Relaxed structures: Fd-3m Lu2Sn2O7(110) on P42/nmc ZrO2(100)

1 cell of Lu2Sn2O7(110) on 4 of ZrO2(100), with [1-10] along [010]; the film is strained by +1.6% and −0.7% in the plane and +0.0% along its normal. The learned potential PET-MAD placed the film on the substrate, for up to three pairs of terminations. DFT then relaxed up to 6 Å on each side of the interface, with the rest of the substrate held and the rest of the film rigid, and the same atoms of each slab alone.

The interface (20 Lu, 158 O, 20 Sn and 44 Zr atoms), relaxed in r2SCAN+rVV10:
242
Lattice="7.1917 0 0 0 10.4024 0 0 0 51.2" pbc="T T F"
O 1.797 0.977 6.512
O 5.393 0.977 6.512
O 1.797 6.178 6.512
O 5.393 6.178 6.512
O 1.797 3.429 6.567
O 5.393 3.429 6.567
O 1.797 8.63 6.567
O 5.393 8.63 6.567
Zr 0 2.107 6.851
Zr 3.595 2.107 6.851
Zr 0 7.309 6.851
Zr 3.595 7.309 6.851
Zr 1.799 4.759 8.117
Zr 5.394 4.759 8.117
Zr 1.799 9.96 8.117
Zr 5.394 9.96 8.117
O 0.001 0.749 8.371
O 3.597 0.749 8.371
O 3.594 3.389 8.404
O 7.19 3.389 8.404
O 0.001 5.95 8.371
O 3.597 5.95 8.371
O 3.594 8.59 8.404
O 7.19 8.59 8.404
O 1.795 4.185 10.181
O 5.391 4.185 10.181
O 1.795 9.386 10.181
O 5.391 9.386 10.181
O 1.799 1.598 10.335
O 5.394 1.598 10.335
Zr 0.003 2.546 10.338
Zr 3.599 2.546 10.338
O 1.799 6.799 10.335
O 5.394 6.799 10.335
Zr 0.003 7.747 10.338
Zr 3.599 7.747 10.338
Zr 1.798 0 12.023
Zr 5.394 0 12.023
O 0 1.041 12.023
O 3.596 1.041 12.023
O 0 3.642 12.023
O 3.596 3.642 12.023
Zr 1.798 5.201 12.023
Zr 5.394 5.201 12.023
O 0 6.242 12.023
O 3.596 6.242 12.023
O 0 8.843 12.023
O 3.596 8.843 12.023
O 1.798 1.56 13.821
O 5.394 1.56 13.821
Zr 0 2.601 13.821
Zr 3.596 2.601 13.821
O 1.798 4.16 13.821
O 5.394 4.16 13.821
O 1.798 6.761 13.821
O 5.394 6.761 13.821
Zr 0 7.802 13.821
Zr 3.596 7.802 13.821
O 1.798 9.361 13.821
O 5.394 9.361 13.821
Zr 1.798 0 15.619
Zr 5.394 0 15.619
O 0 1.041 15.619
O 3.596 1.041 15.619
O 0 3.642 15.619
O 3.596 3.642 15.619
Zr 1.798 5.201 15.619
Zr 5.394 5.201 15.619
O 0 6.242 15.619
O 3.596 6.242 15.619
O 0 8.843 15.619
O 3.596 8.843 15.619
O 1.798 1.56 17.416
O 5.394 1.56 17.416
Zr 0 2.601 17.416
Zr 3.596 2.601 17.416
O 1.798 4.16 17.416
O 5.394 4.16 17.416
O 1.798 6.761 17.416
O 5.394 6.761 17.416
Zr 0 7.802 17.416
Zr 3.596 7.802 17.416
O 1.798 9.361 17.416
O 5.394 9.361 17.416
Zr 1.798 0 19.215
Zr 5.394 0 19.215
O 0 1.041 19.215
O 3.596 1.041 19.215
O 0 3.642 19.215
O 3.596 3.642 19.215
Zr 1.798 5.201 19.215
Zr 5.394 5.201 19.215
O 0 6.242 19.215
O 3.596 6.242 19.215
O 0 8.843 19.215
O 3.596 8.843 19.215
O 1.798 1.574 20.94
O 5.394 1.573 20.928
Zr 3.6 2.531 20.952
Zr 7.187 2.531 20.953
O 1.798 4.159 21.007
O 5.394 4.16 20.969
O 1.798 6.772 21.014
Zr 0 7.826 20.983
Zr 3.595 7.826 20.983
O 5.394 9.373 21.045
O 5.394 6.752 21.063
O 1.798 9.373 21.053
O 0.002 0.944 22.831
O 3.594 0.944 22.831
O 3.658 3.6 22.762
O 7.13 3.6 22.762
Zr 1.798 5.085 22.824
Zr 5.394 5.092 22.785
O 3.615 8.786 22.843
O 7.173 8.786 22.843
O 0.022 6.213 22.859
O 3.573 6.213 22.859
Zr 1.798 10.244 23.058
Zr 5.394 10.222 23.091
Zr 0.011 2.471 24.478
Zr 3.585 2.471 24.478
O 1.798 3.882 24.465
Zr 0.021 7.588 24.489
Zr 3.574 7.588 24.489
O 1.798 1.362 24.642
O 5.394 1.388 24.622
O 5.393 3.955 24.565
O 5.394 6.417 24.614
O 1.799 8.916 24.634
O 1.797 6.415 24.708
O 5.393 8.918 24.696
Lu 1.798 4.894 26.347
Sn 5.394 5.032 26.279
O 0.004 3.489 26.359
O 3.591 3.489 26.359
O 3.751 6.397 26.639
O 7.036 6.397 26.639
O 1.797 8.169 27.529
O 5.393 8.609 27.965
O 1.797 1.313 28.195
O 5.393 4.429 28.178
Sn 3.608 7.786 28.186
Sn 7.178 7.786 28.187
Lu 0.038 2.67 28.399
Lu 3.557 2.67 28.399
O 1.798 4.161 28.393
O 5.393 1.577 28.482
O 3.649 6.495 29.72
O 7.137 6.494 29.721
O 0.153 9.178 29.694
O 3.442 9.178 29.693
Sn 1.797 0.052 29.82
Lu 5.393 0.141 29.999
Sn 5.393 5.295 29.99
Lu 1.797 5.117 30.238
O 3.883 3.954 30.331
O 6.904 3.955 30.33
O 0.268 1.301 30.355
O 3.326 1.301 30.356
Sn 3.608 2.623 31.848
Sn 7.178 2.623 31.848
O 5.392 6.253 31.766
Lu 0.03 7.932 31.842
Lu 3.565 7.931 31.842
O 1.798 9.491 31.756
O 5.393 1.668 31.861
O 1.798 3.599 31.856
O 1.797 6.583 31.899
O 5.393 9.158 31.855
O 0.235 1.349 33.386
O 3.359 1.351 33.389
O 3.83 3.946 33.391
O 6.956 3.948 33.388
Sn 1.798 0.048 33.626
Lu 5.392 0.048 33.627
Lu 1.797 5.25 33.625
Sn 5.392 5.25 33.626
O 3.826 6.551 33.863
O 6.956 6.551 33.864
O 0.238 9.146 33.864
O 3.361 9.148 33.864
O 1.796 0.966 35.435
O 5.394 1.344 35.435
Lu 0 2.647 35.436
Lu 3.596 2.653 35.434
O 1.796 3.954 35.437
O 5.393 4.333 35.436
O 1.798 6.927 35.438
Sn -0.001 7.849 35.436
Sn 3.595 7.85 35.436
O 5.393 8.773 35.433
O 3.831 6.551 37.006
O 6.955 6.552 37.008
O 0.234 9.147 37.01
O 3.36 9.149 37.007
Sn 1.797 0.049 37.245
Lu 5.392 0.049 37.245
Lu 1.796 5.249 37.247
Sn 5.394 5.249 37.246
O 0.231 1.35 37.482
O 3.36 1.35 37.483
O 3.834 3.945 37.484
O 6.956 3.947 37.483
O 5.393 1.687 39.03
Sn 3.611 2.619 39.038
Sn 7.175 2.619 39.037
O 1.797 3.566 39
O 1.797 6.59 39
O 5.393 6.259 39.063
Lu 0.017 7.93 39.072
Lu 3.575 7.929 39.074
O 5.391 9.18 39.113
O 1.797 9.55 39.155
O 3.842 4.001 40.509
O 6.943 4.001 40.508
O 0.248 1.343 40.588
O 3.346 1.343 40.589
Lu 1.798 5.13 40.624
Sn 5.393 5.307 40.831
Lu 5.394 0.112 41.038
Sn 1.797 0.133 41.113
O 3.742 6.566 41.149
O 7.042 6.568 41.149
O 0.248 9.212 41.354
O 3.346 9.211 41.352
O 1.794 4.211 42.528
O 5.392 1.554 42.573
Lu 0.008 2.711 42.631
Lu 3.584 2.714 42.63
O 5.393 4.319 42.557
O 1.796 1.349 42.787
Sn 3.677 7.775 42.775
Sn 7.108 7.775 42.776
O 5.393 8.782 42.887
O 1.797 7.417 43.32
Lu 1.795 5.22 44.314
O 3.93 6.432 44.27
O 6.857 6.43 44.271
Sn 5.392 4.973 44.423
O 3.673 3.869 44.627
O 7.112 3.867 44.629

The strained slab of Fd-3m Lu2Sn2O7(110) alone (20 Lu, 70 O and 20 Sn atoms), relaxed in r2SCAN+rVV10:
110
Lattice="7.1917 0 0 0 10.4024 0 0 0 32" pbc="T T F"
O 3.647 3.849 6.896
O 7.137 3.849 6.897
Sn 5.392 4.947 7.052
Lu 1.796 5.219 7.197
O 3.917 6.392 7.234
O 6.867 6.392 7.234
O 1.796 7.366 8.166
O 5.393 8.749 8.595
O 1.796 1.391 8.705
Sn 3.672 7.755 8.711
Sn 7.112 7.755 8.712
O 5.392 1.575 8.942
Lu 0.009 2.721 8.868
Lu 3.583 2.721 8.868
O 5.392 4.31 8.916
O 1.797 4.208 8.962
O 0.237 9.215 10.1
O 3.355 9.216 10.098
O 3.728 6.554 10.336
O 7.056 6.554 10.336
Sn 1.796 0.125 10.351
Lu 5.392 0.109 10.434
Sn 5.392 5.294 10.637
Lu 1.796 5.123 10.845
O 0.235 1.321 10.868
O 3.357 1.322 10.868
O 3.835 3.99 10.938
O 6.949 3.989 10.937
O 1.797 9.503 12.292
O 5.392 1.665 12.429
Sn 3.61 2.606 12.408
Sn 7.174 2.606 12.408
O 1.796 3.572 12.444
O 5.392 6.266 12.388
Lu 0.021 7.914 12.401
Lu 3.573 7.912 12.403
O 5.393 9.158 12.352
O 1.796 6.578 12.466
O 0.234 1.334 13.952
O 3.359 1.335 13.954
O 3.829 3.93 13.956
O 6.955 3.932 13.953
Sn 1.797 0.032 14.192
Lu 5.392 0.033 14.193
Lu 1.796 5.234 14.191
Sn 5.392 5.235 14.191
O 3.826 6.536 14.428
O 6.955 6.536 14.429
O 0.237 9.131 14.43
O 3.36 9.133 14.429
O 1.795 0.951 16.001
O 5.393 1.329 16
Lu 3.596 2.638 16
Lu 7.191 2.631 16.002
O 1.795 3.939 16.002
O 5.392 4.318 16.001
O 1.797 6.912 16.004
Sn 3.594 7.834 16.001
Sn 7.19 7.834 16.002
O 5.392 8.758 15.998
O 3.83 6.535 17.571
O 6.954 6.537 17.574
O 0.233 9.132 17.575
O 3.359 9.133 17.573
Sn 1.796 0.034 17.81
Lu 5.392 0.033 17.81
Lu 1.796 5.234 17.812
Sn 5.393 5.233 17.811
O 0.23 1.335 18.047
O 3.359 1.335 18.049
O 3.833 3.93 18.049
O 6.956 3.932 18.049
O 5.392 1.671 19.596
Sn 3.61 2.603 19.603
Sn 7.174 2.603 19.603
O 1.796 3.551 19.565
O 5.392 6.243 19.628
O 1.796 6.574 19.565
Lu 0.016 7.915 19.637
Lu 3.575 7.913 19.64
O 5.391 9.165 19.678
O 1.796 9.535 19.72
O 3.841 3.986 21.074
O 6.942 3.986 21.073
O 0.248 1.327 21.153
O 3.345 1.328 21.155
Lu 1.797 5.115 21.19
Sn 5.393 5.292 21.396
Lu 5.393 0.097 21.603
Sn 1.797 0.118 21.679
O 3.741 6.551 21.714
O 7.041 6.552 21.714
O 0.247 9.197 21.92
O 3.345 9.195 21.918
O 5.392 1.539 23.139
O 1.793 4.196 23.093
O 5.392 4.304 23.122
Lu 0.007 2.695 23.196
Lu 3.583 2.698 23.196
Sn 3.676 7.76 23.34
Sn 7.108 7.76 23.341
O 1.796 1.334 23.353
O 5.392 8.766 23.452
O 1.796 7.402 23.886
O 3.929 6.416 24.836
O 6.857 6.414 24.836
Lu 1.795 5.205 24.88
Sn 5.391 4.957 24.989
O 3.672 3.853 25.192
O 7.111 3.852 25.195
